Relaxed structures from a DFT study of Sb on B's site at the coherent twin boundary on (111) in BN (F-43m)

They can include metastable forms and reference structures, such as a clean host or a free molecule. Learned potentials proposed many of the starting structures, and made any amorphous part.

A guest at one site (B191N192Sb), relaxed in r2SCAN:
384
Lattice="7.6573 -4.4209 0 0 8.8419 0 0 0 33.382" pbc="T T T"
N 2.656 -0.355 1.326
N 1.021 2.477 1.326
N 6.334 -2.207 1.529
N 5.106 -0.006 1.527
N 7.604 0.06 1.531
N 6.386 2.219 1.538
N 3.937 2.273 1.488
N 2.548 4.425 1.527
N 5.115 4.421 1.538
N 7.639 4.41 1.514
N 1.256 6.589 1.529
N 3.854 6.554 1.531
B 7.607 -2.932 2.048
B 3.882 -0.84 2.014
B 1.214 3.781 2.015
B 1.265 8.054 2.049
B 6.368 -0.727 2.061
B 5.141 1.474 2.066
B 7.638 1.486 2.061
B 3.847 3.715 2.066
B 6.379 3.683 2.058
B 2.554 5.878 2.061
B 5.106 5.872 2.061
Sb 2.322 1.34 2.175
N 5.109 -2.942 3.641
N 3.828 -0.727 3.634
N 6.384 -0.729 3.636
N 1.285 3.678 3.634
N 6.394 3.691 3.64
N 0.007 5.896 3.641
N 2.561 5.893 3.636
N 7.645 -2.929 3.66
N 5.128 1.48 3.653
N 3.846 3.701 3.653
N 1.286 8.084 3.66
N 2.672 1.543 4.065
B 6.382 -3.673 4.176
B 2.558 -1.476 4.17
B 5.113 -1.468 4.164
B 1.272 0.734 4.238
B 6.4 0.74 4.169
B 0.001 2.954 4.17
B 5.124 2.958 4.173
B 1.286 5.162 4.164
B 3.841 5.172 4.169
B 0.01 7.364 4.176
B 3.9 0.745 4.288
B 2.596 3.005 4.289
N 6.389 -3.681 5.744
N 2.566 -1.467 5.742
N 5.121 -1.47 5.739
N 6.4 0.74 5.743
N 0.013 2.956 5.742
N 5.117 2.954 5.744
N 1.288 5.17 5.739
N 3.84 5.172 5.743
N 0.007 7.373 5.744
N 1.269 0.732 5.792
N 3.885 0.718 5.82
N 2.564 3.006 5.82
B 3.844 -2.201 6.262
B 6.394 -2.207 6.26
B 0.002 0.001 6.283
B 2.57 -0.003 6.291
B 5.139 -0.007 6.298
B 1.282 2.227 6.291
B 3.851 2.223 6.3
B 6.394 2.215 6.264
B 0.016 4.429 6.262
B 5.115 4.43 6.264
B 2.563 4.453 6.298
B 1.286 6.64 6.26
N 3.842 -2.201 7.829
N 6.394 -2.206 7.828
N 0.004 0.002 7.839
N 2.565 0.003 7.842
N 5.131 -0.002 7.848
N 1.285 2.22 7.842
N 3.845 2.22 7.847
N 6.392 2.215 7.829
N 0.015 4.428 7.829
N 2.564 4.444 7.848
N 5.114 4.428 7.829
N 1.287 6.64 7.828
B 5.117 -2.94 8.352
B 1.284 -0.732 8.359
B 3.845 -0.733 8.361
B 6.399 -0.734 8.361
B 0.008 1.478 8.359
B 2.564 1.48 8.362
B 5.122 1.477 8.363
B 1.288 3.696 8.361
B 3.841 3.697 8.363
B 6.389 3.688 8.357
B 0.012 5.901 8.352
B 2.564 5.909 8.361
N 5.115 -2.941 9.927
N 1.285 -0.732 9.93
N 3.84 -0.732 9.931
N 6.395 -0.734 9.932
N 0.009 1.478 9.93
N 2.562 1.479 9.931
N 5.117 1.478 9.932
N 1.286 3.691 9.931
N 3.839 3.692 9.932
N 6.389 3.688 9.929
N 0.01 5.9 9.927
N 2.562 5.905 9.932
B 3.839 -2.205 10.452
B 6.391 -2.206 10.451
B 0.008 0.004 10.45
B 2.562 0.005 10.451
B 5.117 0.004 10.452
B 1.285 2.216 10.451
B 3.839 2.216 10.452
B 6.391 2.215 10.451
B 0.01 4.427 10.452
B 2.562 4.429 10.452
B 5.114 4.427 10.451
B 1.285 6.638 10.451
N 3.837 -2.206 12.009
N 6.389 -2.207 12.009
N 0.007 0.004 12.008
N 2.56 0.004 12.008
N 5.113 0.004 12.009
N 1.284 2.215 12.008
N 3.837 2.215 12.009
N 6.389 2.215 12.009
N 0.008 4.426 12.009
N 2.56 4.426 12.009
N 5.113 4.426 12.009
N 1.283 6.636 12.009
B 6.388 -3.68 12.527
B 2.56 -1.47 12.527
B 5.112 -1.47 12.528
B 1.283 0.741 12.527
B 3.836 0.741 12.527
B 6.389 0.741 12.528
B 0.007 2.951 12.527
B 2.56 2.952 12.527
B 5.112 2.951 12.527
B 1.283 5.162 12.528
B 3.836 5.162 12.528
B 0.007 7.372 12.527
N 6.387 -3.681 14.086
N 2.558 -1.471 14.086
N 5.11 -1.471 14.086
N 1.282 0.74 14.085
N 3.834 0.74 14.086
N 6.387 0.74 14.086
N 0.005 2.95 14.086
N 2.558 2.95 14.086
N 5.11 2.95 14.086
N 1.282 5.161 14.086
N 3.834 5.161 14.086
N 0.005 7.371 14.086
B 5.11 -2.945 14.604
B 1.281 -0.734 14.604
B 3.834 -0.734 14.604
B 6.386 -0.734 14.604
B 0.005 1.476 14.604
B 2.557 1.476 14.604
B 5.11 1.476 14.604
B 1.281 3.687 14.604
B 3.834 3.687 14.604
B 6.386 3.687 14.604
B 0.005 5.897 14.604
B 2.557 5.897 14.604
N 5.108 -2.946 16.163
N 1.279 -0.735 16.163
N 3.832 -0.735 16.163
N 6.384 -0.735 16.163
N 0.003 1.475 16.163
N 2.556 1.475 16.162
N 5.108 1.475 16.163
N 1.279 3.686 16.163
N 3.832 3.686 16.163
N 6.384 3.686 16.163
N 0.003 5.896 16.163
N 2.556 5.896 16.163
B 3.831 -2.209 16.681
B 6.384 -2.209 16.681
B 0.003 0.001 16.681
B 2.555 0.001 16.681
B 5.107 0.001 16.681
B 1.279 2.212 16.681
B 3.831 2.212 16.681
B 6.384 2.212 16.681
B 0.003 4.422 16.681
B 2.555 4.422 16.681
B 5.107 4.422 16.681
B 1.279 6.633 16.681
N 3.829 -2.21 18.239
N 6.382 -2.21 18.239
N 0.001 0 18.239
N 2.553 0 18.239
N 5.106 0 18.239
N 1.277 2.211 18.239
N 3.829 2.211 18.239
N 6.382 2.211 18.239
N 0.001 4.421 18.239
N 2.553 4.421 18.239
N 5.106 4.421 18.239
N 1.277 6.632 18.239
B 6.381 -3.684 18.758
B 2.553 -1.474 18.758
B 5.105 -1.474 18.758
B 1.276 0.737 18.758
B 3.829 0.737 18.758
B 6.381 0.737 18.758
B 0 2.947 18.758
B 2.553 2.947 18.758
B 5.105 2.947 18.758
B 1.276 5.158 18.758
B 3.829 5.158 18.758
B 0 7.368 18.758
N 5.103 -1.475 20.316
N 7.656 -1.475 20.316
N 1.275 0.736 20.316
N 3.827 0.736 20.316
N 6.379 0.736 20.316
N 2.551 2.946 20.316
N 5.103 2.946 20.316
N 7.656 2.946 20.316
N 1.275 5.157 20.316
N 3.827 5.157 20.316
N 6.379 5.157 20.316
N 2.551 7.367 20.316
B 7.655 -2.949 20.834
B 3.826 -0.738 20.834
B 6.379 -0.738 20.834
B 2.55 1.472 20.834
B 5.103 1.472 20.834
B 7.655 1.472 20.834
B 1.274 3.683 20.834
B 3.826 3.683 20.834
B 6.379 3.683 20.834
B 2.55 5.893 20.834
B 5.103 5.893 20.834
B 1.274 8.104 20.834
N 7.653 -2.95 22.393
N 3.825 -0.739 22.393
N 6.377 -0.739 22.393
N 2.548 1.471 22.393
N 5.101 1.471 22.393
N 7.653 1.471 22.393
N 1.272 3.682 22.393
N 3.825 3.682 22.393
N 6.377 3.682 22.393
N 2.548 5.892 22.393
N 5.101 5.892 22.393
N 1.272 8.103 22.393
B 6.377 -2.213 22.911
B 2.548 -0.003 22.911
B 5.1 -0.003 22.911
B 7.653 -0.003 22.911
B 1.272 2.208 22.911
B 3.824 2.208 22.911
B 6.377 2.208 22.911
B 2.548 4.418 22.911
B 5.1 4.418 22.911
B 7.653 4.418 22.911
B 1.272 6.629 22.911
B 3.824 6.629 22.911
N 6.375 -2.214 24.469
N 2.546 -0.004 24.469
N 5.098 -0.004 24.469
N 7.651 -0.004 24.469
N 1.27 2.206 24.469
N 3.822 2.207 24.469
N 6.375 2.207 24.469
N 2.546 4.417 24.469
N 5.099 4.417 24.469
N 7.651 4.417 24.469
N 1.27 6.628 24.469
N 3.822 6.627 24.469
B 5.098 -1.478 24.992
B 7.65 -1.478 24.992
B 1.269 0.732 24.992
B 3.821 0.733 24.991
B 6.374 0.733 24.992
B 2.545 2.943 24.991
B 5.098 2.943 24.992
B 7.65 2.943 24.992
B 1.269 5.154 24.992
B 3.822 5.153 24.992
B 6.374 5.154 24.992
B 2.546 7.364 24.992
N 5.096 -1.479 26.563
N 7.648 -1.479 26.564
N 1.267 0.731 26.563
N 3.819 0.732 26.562
N 6.372 0.732 26.563
N 2.543 2.941 26.562
N 5.096 2.942 26.564
N 7.649 2.942 26.563
N 1.268 5.152 26.563
N 3.82 5.152 26.563
N 6.372 5.152 26.563
N 2.544 7.363 26.564
B 6.371 -2.216 27.085
B 2.543 -0.006 27.085
B 5.094 -0.004 27.082
B 7.648 -0.005 27.084
B 1.267 2.204 27.085
B 3.819 2.205 27.084
B 6.372 2.205 27.085
B 2.544 4.414 27.082
B 5.096 4.415 27.085
B 7.648 4.415 27.084
B 1.267 6.625 27.085
B 3.82 6.625 27.084
N 6.369 -2.216 28.643
N 2.541 -0.007 28.643
N 5.091 -0.004 28.637
N 7.645 -0.005 28.641
N 1.265 2.203 28.643
N 3.818 2.204 28.642
N 6.371 2.205 28.644
N 2.542 4.411 28.637
N 5.095 4.414 28.644
N 7.646 4.414 28.642
N 1.265 6.624 28.643
N 3.818 6.623 28.641
B 7.645 -2.955 29.162
B 3.817 -0.744 29.158
B 6.363 -0.739 29.155
B 2.54 1.466 29.162
B 5.094 1.469 29.159
B 7.646 1.467 29.163
B 1.264 3.677 29.158
B 3.819 3.677 29.159
B 6.372 3.678 29.163
B 2.542 5.88 29.155
B 5.094 5.888 29.163
B 1.263 8.098 29.162
N 7.642 -2.954 30.721
N 3.815 -0.747 30.716
N 6.355 -0.735 30.707
N 2.541 1.467 30.725
N 5.094 1.47 30.719
N 7.645 1.466 30.725
N 1.26 3.677 30.716
N 3.82 3.676 30.719
N 6.372 3.679 30.725
N 2.541 5.87 30.706
N 5.092 5.887 30.725
N 1.263 8.095 30.721
B 5.086 -1.479 31.24
B 7.62 -1.469 31.215
B 1.263 0.729 31.246
B 3.821 0.73 31.235
B 6.364 0.735 31.24
B 2.543 2.944 31.235
B 5.099 2.944 31.239
B 7.647 2.94 31.247
B 1.262 5.144 31.24
B 3.819 5.144 31.24
B 6.37 5.153 31.247
B 2.538 7.333 31.215
N 7.596 -1.453 32.743
N 2.54 7.304 32.743
N 5.083 -1.481 32.809
N 1.267 0.731 32.818
N 3.827 0.725 32.796
N 6.362 0.742 32.808
N 5.104 2.947 32.8
N 7.649 2.938 32.814
N 2.542 2.952 32.796
N 1.259 5.142 32.809
N 3.824 5.138 32.808
N 6.369 5.154 32.814
B 6.352 -2.21 33.326
B 2.575 -0.095 33.25
B 5.097 -0.006 33.333
B 7.624 0.012 33.324
B 3.837 2.215 33.306
B 6.375 2.211 33.339
B 1.206 2.277 33.251
B 2.543 4.417 33.333
B 5.102 4.415 33.339
B 7.644 4.413 33.339
B 1.262 6.605 33.326
B 3.822 6.596 33.324

A guest at one site (B191N192Sb), relaxed in r2SCAN:
384
Lattice="7.6573 -4.4209 0 0 8.8419 0 0 0 33.382" pbc="T T T"
Sb 7.427 4.288 0.092
N 3.832 -2.203 1.553
N 6.39 -2.216 1.551
N 2.577 0.007 1.57
N 5.113 0.001 1.558
N 1.295 2.227 1.57
N 3.842 2.218 1.557
N 6.392 2.19 1.577
N 0.009 4.419 1.553
N 2.558 4.426 1.558
N 5.093 4.44 1.577
N 1.277 6.641 1.551
N 0.121 0.069 1.982
B 5.107 -2.941 2.087
B 3.848 -0.734 2.086
B 6.391 -0.733 2.081
B 2.573 1.485 2.09
B 5.116 1.469 2.093
B 1.289 3.699 2.086
B 3.831 3.695 2.093
B 0.007 5.892 2.087
B 2.562 5.901 2.081
B 1.349 -0.728 2.205
B 0.044 1.531 2.205
B 6.378 3.682 2.155
N 5.118 -2.938 3.658
N 1.334 -0.756 3.737
N 3.848 -0.734 3.66
N 6.394 -0.725 3.656
N 0.013 1.532 3.737
N 2.565 1.48 3.66
N 5.112 1.479 3.66
N 1.289 3.699 3.66
N 3.837 3.687 3.66
N 6.375 3.68 3.709
N 0.015 5.901 3.658
N 2.57 5.899 3.656
B 6.388 -3.667 4.208
B 2.587 -1.481 4.215
B 5.122 -1.465 4.179
B 1.299 0.75 4.217
B 3.842 0.741 4.181
B 6.392 0.746 4.177
B 5.108 2.948 4.2
B 0.012 2.98 4.215
B 2.563 2.956 4.181
B 1.292 5.167 4.179
B 3.842 5.161 4.177
B 0.018 7.365 4.208
N 5.121 -1.467 5.746
N 3.84 0.741 5.746
N 6.393 0.746 5.745
N 2.563 2.954 5.746
N 1.291 5.167 5.746
N 3.843 5.163 5.745
N 6.391 -3.675 5.76
N 2.58 -1.475 5.766
N 1.294 0.746 5.764
N 5.109 2.949 5.757
N 0.013 2.971 5.766
N 0.013 7.371 5.76
B 3.848 -2.208 6.274
B 6.393 -2.198 6.274
B 0.012 0.006 6.275
B 2.57 0.004 6.276
B 5.118 0.007 6.264
B 1.289 2.223 6.276
B 3.837 2.215 6.27
B 6.39 2.215 6.271
B 0.013 4.435 6.274
B 2.565 4.428 6.264
B 5.114 4.426 6.271
B 1.293 6.635 6.274
N 3.844 -2.207 7.832
N 6.392 -2.203 7.831
N 0.011 0.006 7.831
N 2.566 0.005 7.832
N 5.116 0.006 7.826
N 1.288 2.219 7.832
N 3.837 2.215 7.829
N 6.391 2.215 7.83
N 0.011 4.432 7.832
N 2.564 4.427 7.826
N 5.114 4.426 7.83
N 1.289 6.636 7.831
B 5.116 -2.942 8.355
B 1.288 -0.732 8.353
B 3.841 -0.732 8.353
B 6.392 -0.729 8.352
B 0.011 1.48 8.353
B 2.563 1.479 8.354
B 5.114 1.479 8.351
B 1.287 3.692 8.353
B 3.838 3.689 8.351
B 6.39 3.689 8.352
B 0.01 5.901 8.354
B 2.565 5.899 8.352
N 5.114 -2.943 9.925
N 1.285 -0.732 9.924
N 3.838 -0.733 9.924
N 6.39 -0.732 9.924
N 0.009 1.478 9.924
N 2.561 1.478 9.925
N 5.113 1.478 9.923
N 1.285 3.689 9.924
N 3.837 3.688 9.923
N 6.389 3.688 9.924
N 0.009 5.9 9.925
N 2.562 5.899 9.924
B 3.837 -2.207 10.445
B 6.389 -2.206 10.445
B 0.008 0.004 10.445
B 2.561 0.004 10.445
B 5.113 0.004 10.445
B 1.284 2.215 10.445
B 3.837 2.215 10.445
B 6.389 2.215 10.445
B 0.008 4.426 10.445
B 2.561 4.425 10.445
B 5.113 4.425 10.445
B 1.285 6.636 10.445
N 3.835 -2.207 12.003
N 6.388 -2.207 12.003
N 0.006 0.003 12.002
N 2.559 0.003 12.003
N 5.111 0.003 12.003
N 1.283 2.214 12.003
N 3.835 2.214 12.003
N 6.387 2.214 12.003
N 0.006 4.424 12.003
N 2.559 4.424 12.003
N 5.111 4.424 12.003
N 1.283 6.635 12.003
B 6.387 -3.681 12.521
B 2.558 -1.471 12.521
B 5.111 -1.471 12.521
B 1.282 0.74 12.521
B 3.834 0.74 12.521
B 6.387 0.74 12.521
B 0.006 2.95 12.521
B 2.558 2.95 12.521
B 5.111 2.95 12.521
B 1.282 5.161 12.521
B 3.834 5.16 12.521
B 0.006 7.371 12.521
N 6.385 -3.682 14.079
N 2.556 -1.472 14.08
N 5.109 -1.472 14.08
N 1.28 0.739 14.079
N 3.833 0.739 14.08
N 6.385 0.739 14.08
N 0.004 2.949 14.08
N 2.556 2.949 14.08
N 5.109 2.949 14.08
N 1.28 5.16 14.08
N 3.833 5.16 14.08
N 0.004 7.37 14.079
B 5.108 -2.946 14.598
B 1.28 -0.735 14.598
B 3.832 -0.735 14.598
B 6.384 -0.735 14.598
B 0.003 1.475 14.598
B 2.556 1.475 14.598
B 5.108 1.475 14.598
B 1.28 3.686 14.598
B 3.832 3.686 14.598
B 6.384 3.686 14.598
B 0.003 5.896 14.598
B 2.556 5.896 14.598
N 5.106 -2.947 16.156
N 1.278 -0.736 16.156
N 3.83 -0.736 16.156
N 6.383 -0.736 16.156
N 0.002 1.474 16.156
N 2.554 1.474 16.156
N 5.106 1.474 16.156
N 1.278 3.685 16.156
N 3.83 3.685 16.156
N 6.383 3.685 16.156
N 0.002 5.895 16.156
N 2.554 5.895 16.156
B 3.83 -2.21 16.674
B 6.382 -2.21 16.674
B 0.001 0 16.674
B 2.553 0 16.674
B 5.106 0 16.674
B 1.277 2.211 16.674
B 3.83 2.211 16.674
B 6.382 2.211 16.674
B 0.001 4.421 16.674
B 2.553 4.421 16.674
B 5.106 4.421 16.674
B 1.277 6.632 16.674
N 6.38 -2.211 18.233
N 2.552 -0.001 18.233
N 5.104 -0.001 18.233
N 7.657 -0.001 18.233
N 1.275 2.21 18.233
N 3.828 2.21 18.233
N 6.38 2.21 18.233
N 2.552 4.42 18.233
N 5.104 4.42 18.233
N 1.275 6.63 18.233
N 3.828 6.63 18.233
N -0.001 8.841 18.233
B 5.104 -1.475 18.751
B 7.656 -1.475 18.751
B 1.275 0.736 18.751
B 3.827 0.736 18.751
B 6.38 0.736 18.751
B 2.551 2.946 18.751
B 5.104 2.946 18.751
B 7.656 2.946 18.751
B 1.275 5.157 18.751
B 3.827 5.156 18.751
B 6.38 5.156 18.751
B 2.551 7.367 18.751
N 5.102 -1.476 20.31
N 7.654 -1.476 20.31
N 1.273 0.735 20.31
N 3.826 0.735 20.31
N 6.378 0.735 20.31
N 2.549 2.945 20.31
N 5.102 2.945 20.31
N 7.654 2.945 20.31
N 1.273 5.155 20.31
N 3.825 5.155 20.31
N 6.378 5.155 20.31
N 2.549 7.366 20.31
B 7.654 -2.95 20.828
B 3.825 -0.739 20.828
B 6.377 -0.739 20.828
B 2.549 1.471 20.828
B 5.101 1.471 20.828
B 7.653 1.471 20.828
B 1.273 3.681 20.828
B 3.825 3.681 20.828
B 6.377 3.681 20.828
B 2.549 5.892 20.828
B 5.101 5.892 20.828
B 1.272 8.102 20.828
N 7.652 -2.951 22.387
N 3.823 -0.74 22.386
N 6.375 -0.741 22.387
N 2.547 1.47 22.386
N 5.099 1.47 22.387
N 7.652 1.47 22.386
N 1.271 3.68 22.386
N 3.823 3.68 22.387
N 6.376 3.68 22.387
N 2.547 5.891 22.387
N 5.099 5.891 22.386
N 1.271 8.101 22.387
B 6.375 -2.215 22.904
B 2.546 -0.004 22.904
B 5.099 -0.004 22.904
B 7.651 -0.004 22.904
B 1.271 2.206 22.904
B 3.823 2.207 22.905
B 6.375 2.206 22.905
B 2.546 4.417 22.904
B 5.099 4.417 22.905
B 7.651 4.417 22.905
B 1.27 6.627 22.904
B 3.823 6.627 22.904
N 6.373 -2.216 24.462
N 2.545 -0.004 24.462
N 5.097 -0.005 24.463
N 7.649 -0.005 24.462
N 1.269 2.205 24.462
N 3.821 2.206 24.463
N 6.373 2.205 24.463
N 2.545 4.416 24.463
N 5.097 4.416 24.463
N 7.649 4.416 24.463
N 1.268 6.626 24.462
N 3.82 6.627 24.462
B 5.096 -1.478 24.985
B 7.649 -1.481 24.983
B 1.268 0.731 24.985
B 3.821 0.732 24.986
B 6.373 0.731 24.986
B 2.545 2.942 24.986
B 5.096 2.942 24.986
B 7.648 2.942 24.986
B 1.268 5.152 24.985
B 3.82 5.152 24.986
B 6.372 5.152 24.986
B 2.543 7.364 24.983
N 5.094 -1.479 26.556
N 7.648 -1.484 26.552
N 1.266 0.731 26.557
N 3.819 0.732 26.558
N 6.371 0.729 26.557
N 2.544 2.941 26.558
N 5.095 2.941 26.557
N 7.646 2.941 26.558
N 1.266 5.15 26.556
N 3.817 5.152 26.557
N 6.37 5.151 26.558
N 2.539 7.364 26.552
B 6.37 -2.217 27.076
B 2.542 -0.005 27.077
B 5.095 -0.006 27.08
B 7.647 -0.015 27.072
B 1.267 2.203 27.077
B 3.82 2.205 27.081
B 6.369 2.204 27.079
B 2.542 4.414 27.08
B 5.093 4.413 27.079
B 7.646 4.414 27.08
B 1.265 6.625 27.076
B 3.811 6.629 27.072
N 6.366 -2.218 28.632
N 2.542 -0.003 28.635
N 5.093 -0.007 28.642
N 7.646 -0.024 28.623
N 1.269 2.202 28.635
N 3.821 2.205 28.641
N 6.368 2.2 28.638
N 2.541 4.414 28.642
N 5.09 4.414 28.638
N 7.646 4.414 28.641
N 1.263 6.621 28.632
N 3.803 6.633 28.623
B 7.643 1.439 29.132
B 5.068 5.899 29.132
B 7.648 -2.951 29.152
B 6.368 -0.75 29.156
B 3.813 -0.738 29.156
B 2.548 1.47 29.155
B 5.096 1.466 29.164
B 1.268 3.67 29.156
B 3.818 3.679 29.164
B 6.369 3.677 29.163
B 2.535 5.889 29.156
B 1.269 8.098 29.152
N 7.648 -2.943 30.713
N 6.365 -0.752 30.726
N 3.81 -0.731 30.724
N 7.645 1.41 30.66
N 2.552 1.473 30.717
N 5.097 1.465 30.731
N 1.272 3.665 30.724
N 3.817 3.681 30.731
N 6.372 3.679 30.734
N 2.531 5.887 30.726
N 5.044 5.916 30.66
N 1.276 8.094 30.713
B 6.312 -3.617 31.167
B 5.072 -1.462 31.24
B 7.649 -1.477 31.25
B 1.285 0.742 31.223
B 6.367 0.711 31.243
B 1.271 5.123 31.24
B 3.8 5.158 31.243
B 0.023 7.274 31.167
B 3.823 0.738 31.256
B 2.551 2.941 31.256
B 5.092 2.939 31.255
B 2.545 7.362 31.25
N 6.126 -3.417 32.625
N 0.104 7.013 32.625
N 7.654 -1.47 32.826
N 5.052 -1.413 32.83
N 3.834 0.745 32.836
N 6.362 0.694 32.828
N 1.386 0.8 32.787
N 2.563 2.947 32.836
N 5.087 2.937 32.812
N 1.303 5.081 32.83
N 3.783 5.162 32.828
N 2.554 7.362 32.826
B 6.319 -2.113 33.313
B 6.371 2.159 33.347
B 5.056 4.437 33.347
B 1.33 6.529 33.313
B 3.817 -2.201 33.36
B 2.589 0.001 33.365
B 5.087 0.012 33.36
B 1.296 2.241 33.365
B 3.827 2.209 33.357
B 0.003 4.405 33.36
B 2.554 4.398 33.36
